Relaxed surfaces of MgMoTeO6 (P21212)

Miller indices refer to the conventional cell with roughly a = 5.0 Å, b = 5.3 Å, c = 8.9 Å. A slab's termination, or an adsorbate's site, needn't be the most stable one. Unless it was free, the lattice is the bulk crystal's, which may come from another functional.

A (001) slab (4 Mg, 4 Mo, 24 O and 4 Te atoms), relaxed in r2SCAN+rVV10:
36
Lattice="5.0196 0 0 0 5.2547 0 0 0 30.9408" pbc="T T F"
O 0.747 1.489 7.293
O 4.272 3.766 7.293
Mo 0 2.627 8.315
Te 2.51 0 8.891
O 3.674 1.714 9.227
O 1.345 3.541 9.227
O 1.388 0.896 10.124
O 3.632 4.359 10.124
Mg 2.51 2.627 10.776
Mg 0 0 11.342
O 3.899 1.73 11.996
O 1.12 3.525 11.996
O 1.177 0.91 12.885
O 3.842 4.345 12.885
Te 0 2.627 13.232
Mo 2.51 0 13.805
O 3.258 1.14 14.834
O 1.761 4.114 14.834
O 0.749 1.487 16.107
O 4.271 3.768 16.107
Mo 0 2.627 17.136
Te 2.51 0 17.709
O 3.687 1.718 18.056
O 1.333 3.537 18.056
O 1.39 0.897 18.945
O 3.63 4.357 18.945
Mg 2.51 2.627 19.599
Mg 0 0 20.165
O 3.898 1.731 20.817
O 1.122 3.523 20.817
O 1.164 0.914 21.714
O 3.855 4.341 21.714
Te 0 2.627 22.05
Mo 2.51 0 22.626
O 3.257 1.139 23.648
O 1.763 4.116 23.648
